Relaxed crystal structures

Hf4Si3As5 (P-42m), relaxed in r2SCAN:
{"group": "P-42m", "cell": {"a": 5.103, "c": 8.216}, "sites": [["As", "1a", 0, 0, 0], ["Si", "1d", 0.5, 0.5, 0], ["Si", "2e", 0.5, 0, 0], ["Hf", "4n", 0.2518, 0.2518, 0.2641], ["As", "4n", 0.2496, 0.2496, 0.614]]}

Hf3TaSi4As4 (P4mm), relaxed in r2SCAN:
{"group": "P4mm", "cell": {"a": 5.039, "c": 8.138}, "sites": [["Si", "4d", 0.2487, 0.2487, 0], ["Ta", "1a", 0, 0, 0.2528], ["Hf", "1b", 0.5, 0.5, 0.2601], ["Hf", "2c", 0.5, 0, 0.7338], ["As", "2c", 0.5, 0, 0.3802], ["As", "1a", 0, 0, 0.6017], ["As", "1b", 0.5, 0.5, 0.6127]]}

Hf3NbSi4As4 (Pmma), relaxed in r2SCAN:
{"group": "Pmma", "cell": {"a": 5.044, "b": 5.043, "c": 16.3}, "sites": [["Si", "8l", 0.4988, 0.2487, 0.2533], ["Nb", "2e", 0.25, 0, 0.3795], ["Hf", "2f", 0.25, 0.5, 0.617], ["Hf", "2e", 0.25, 0, 0.8801], ["Hf", "2f", 0.25, 0.5, 0.1199], ["As", "2e", 0.25, 0, 0.554], ["As", "2f", 0.25, 0.5, 0.4422], ["As", "2e", 0.25, 0, 0.0578], ["As", "2f", 0.25, 0.5, 0.9414]]}

Hf2Si3As (Cmcm), relaxed in r2SCAN:
{"group": "Cmcm", "cell": {"a": 3.625, "b": 31.065, "c": 3.612}, "sites": [["Hf", "4c", 0, 0.05, 0.25], ["Hf", "4c", 0, 0.3122, 0.25], ["Si", "4c", 0, 0.4749, 0.25], ["Si", "4c", 0, 0.6188, 0.25], ["Si", "4c", 0, 0.8809, 0.25], ["As", "4c", 0, 0.2187, 0.25]]}

Hf3NbSi6As2 (P-1), relaxed in r2SCAN:
{"group": "P-1", "cell": {"a": 5.093, "b": 5.086, "c": 15.459, "alpha": 85.61, "beta": 85.26, "gamma": 89.99}, "sites": [["Si", "2i", 0.8623, 0.6135, 0.0504], ["Si", "2i", 0.3624, 0.1133, 0.0505], ["Hf", "2i", 0.8494, 0.1014, 0.1013], ["Hf", "2i", 0.3497, 0.6017, 0.1013], ["Si", "2i", 0.0631, 0.3201, 0.2404], ["Si", "2i", 0.5653, 0.8179, 0.2405], ["Si", "2i", 0.5662, 0.3199, 0.2406], ["Si", "2i", 0.064, 0.8179, 0.2406], ["Nb", "2i", 0.7816, 0.5377, 0.3725], ["Hf", "2i", 0.2805, 0.0366, 0.3763], ["As", "2i", 0.765, 0.0242, 0.438], ["As", "2i", 0.264, 0.5222, 0.4421]]}

Hf3NbSi6As2 (C2/m), relaxed in r2SCAN:
{"group": "C2/m", "cell": {"a": 30.693, "b": 3.598, "c": 7.202, "beta": 90.32}, "sites": [["Hf", "4i", 0.0506, 0, 0.1259], ["Hf", "4i", 0.0506, 0, 0.6264], ["Nb", "4i", 0.3135, 0, 0.1211], ["Hf", "4i", 0.3119, 0, 0.6215], ["Si", "4i", 0.4746, 0, 0.1241], ["Si", "4i", 0.4748, 0, 0.6247], ["Si", "4i", 0.6202, 0, 0.1273], ["Si", "4i", 0.62, 0, 0.6282], ["Si", "4i", 0.8795, 0, 0.1222], ["Si", "4i", 0.88, 0, 0.6231], ["As", "4i", 0.2209, 0, 0.1228], ["As", "4i", 0.2192, 0, 0.6372]]}

Hf5NbSi10As2 (P21/m), relaxed in r2SCAN:
{"group": "P2_1/m", "cell": {"a": 22.646, "b": 3.612, "c": 7.24, "beta": 90.4}, "sites": [["Si", "2e", 0.0001, 0.25, 0.375], ["Si", "2e", 0, 0.25, 0.875], ["Hf", "2e", 0.0935, 0.75, 0.3771], ["Hf", "2e", 0.0934, 0.75, 0.8771], ["Si", "2e", 0.1283, 0.25, 0.1277], ["Si", "2e", 0.1284, 0.25, 0.6282], ["Si", "2e", 0.1966, 0.25, 0.3795], ["Si", "2e", 0.1969, 0.25, 0.8796], ["Hf", "2e", 0.2303, 0.75, 0.1301], ["Hf", "2e", 0.2304, 0.75, 0.6306], ["Si", "2e", 0.3247, 0.25, 0.1321], ["Si", "2e", 0.3244, 0.25, 0.633], ["Si", "2e", 0.3243, 0.75, 0.3811], ["Si", "2e", 0.3249, 0.75, 0.8822], ["Nb", "2e", 0.4142, 0.25, 0.8834], ["Hf", "2e", 0.4165, 0.25, 0.383], ["As", "2e", 0.4612, 0.75, 0.1283], ["As", "2e", 0.4583, 0.75, 0.643]]}

Hf3TaSi6As2 (P-1), relaxed in OFR2:
{"group": "P-1", "cell": {"a": 5.078, "b": 5.074, "c": 15.372, "alpha": 85.36, "beta": 85.42, "gamma": 89.97}, "sites": [["Si", "2i", 0.8627, 0.6127, 0.0507], ["Si", "2i", 0.3628, 0.1124, 0.051], ["Hf", "2i", 0.8503, 0.0999, 0.1019], ["Hf", "2i", 0.3506, 0.6003, 0.1019], ["Si", "2i", 0.0652, 0.317, 0.2413], ["Si", "2i", 0.5678, 0.8144, 0.2413], ["Si", "2i", 0.5679, 0.3173, 0.2415], ["Si", "2i", 0.0653, 0.8146, 0.2416], ["Ta", "2i", 0.784, 0.5333, 0.3737], ["Hf", "2i", 0.2839, 0.0325, 0.3771], ["As", "2i", 0.7694, 0.0179, 0.4391], ["As", "2i", 0.2677, 0.5167, 0.4431]]}

Hf10TaNbSi20As4 (P-1), relaxed in r2SCAN:
{"group": "P-1", "cell": {"a": 22.638, "b": 7.232, "c": 7.231, "alpha": 90.01, "beta": 90.27, "gamma": 89.77}, "sites": [["Si", "2i", 0.0001, 0.125, 0.375], ["Si", "2i", 0.0001, 0.625, 0.375], ["Si", "2i", 0.0001, 0.125, 0.875], ["Si", "2i", 0.0001, 0.625, 0.875], ["Hf", "2i", 0.0935, 0.3737, 0.3765], ["Hf", "2i", 0.0935, 0.8742, 0.3765], ["Hf", "2i", 0.0935, 0.3741, 0.8764], ["Hf", "2i", 0.0935, 0.8737, 0.8764], ["Si", "2i", 0.1284, 0.1235, 0.1271], ["Si", "2i", 0.1284, 0.6234, 0.1269], ["Si", "2i", 0.1284, 0.1234, 0.6268], ["Si", "2i", 0.1284, 0.6235, 0.6271], ["Si", "2i", 0.1969, 0.1225, 0.3781], ["Si", "2i", 0.1968, 0.6226, 0.3781], ["Si", "2i", 0.1967, 0.1226, 0.8781], ["Si", "2i", 0.1969, 0.6225, 0.8781], ["Hf", "2i", 0.2305, 0.3721, 0.1286], ["Hf", "2i", 0.2305, 0.8721, 0.1286], ["Hf", "2i", 0.2305, 0.3721, 0.6286], ["Hf", "2i", 0.2305, 0.8721, 0.6286], ["Si", "2i", 0.3248, 0.1215, 0.129], ["Si", "2i", 0.3247, 0.6214, 0.1314], ["Si", "2i", 0.3247, 0.1214, 0.6314], ["Si", "2i", 0.3248, 0.6214, 0.629], ["Si", "2i", 0.3249, 0.3719, 0.3795], ["Si", "2i", 0.3248, 0.8696, 0.3794], ["Si", "2i", 0.3248, 0.3696, 0.8794], ["Si", "2i", 0.3249, 0.8719, 0.8794], ["Nb", "2i", 0.4141, 0.1209, 0.8801], ["Ta", "2i", 0.414, 0.621, 0.38], ["Hf", "2i", 0.4166, 0.6198, 0.8812], ["Hf", "2i", 0.4166, 0.1198, 0.3813], ["As", "2i", 0.4607, 0.8691, 0.1322], ["As", "2i", 0.4613, 0.3706, 0.6306], ["As", "2i", 0.4582, 0.3691, 0.1335], ["As", "2i", 0.4582, 0.8679, 0.6322]]}

Hf4Si3As5 (Pmm2), relaxed in r2SCAN:
{"group": "Pmm2", "cell": {"a": 7.227, "b": 3.612, "c": 8.202}, "sites": [["As", "1a", 0, 0, 0], ["Si", "1c", 0.5, 0, -0.0003], ["Si", "2f", 0.2629, 0.5, 0.0009], ["Hf", "2e", 0.2508, 0, 0.2642], ["Hf", "1b", 0, 0.5, 0.7368], ["Hf", "1d", 0.5, 0.5, 0.7356], ["As", "2e", 0.2497, 0, 0.6151], ["As", "1b", 0, 0.5, 0.387], ["As", "1d", 0.5, 0.5, 0.3831]]}

Hf4Si3As5 (Pm), relaxed in r2SCAN:
{"group": "Pm", "cell": {"a": 6.556, "b": 3.591, "c": 9.14, "beta": 89.48}, "sites": [["Hf", "1a", 0.222, 0, 0.339], ["Hf", "1a", 0.7125, 0, 0.1704], ["Hf", "1b", 0.2567, 0.5, 0.8438], ["Hf", "1b", 0.757, 0.5, 0.6662], ["As", "1a", 0.0987, 0, 0.6452], ["As", "1a", 0.5901, 0, 0.8622], ["As", "1b", 0.3983, 0.5, 0.151], ["As", "1b", 0.8807, 0.5, 0.3658], ["As", "1a", 0.0907, 0, 0.0424], ["Si", "1a", 0.6022, 0, 0.4655], ["Si", "1b", 0.3735, 0.5, 0.5449], ["Si", "1b", 0.856, 0.5, 0.959]]}
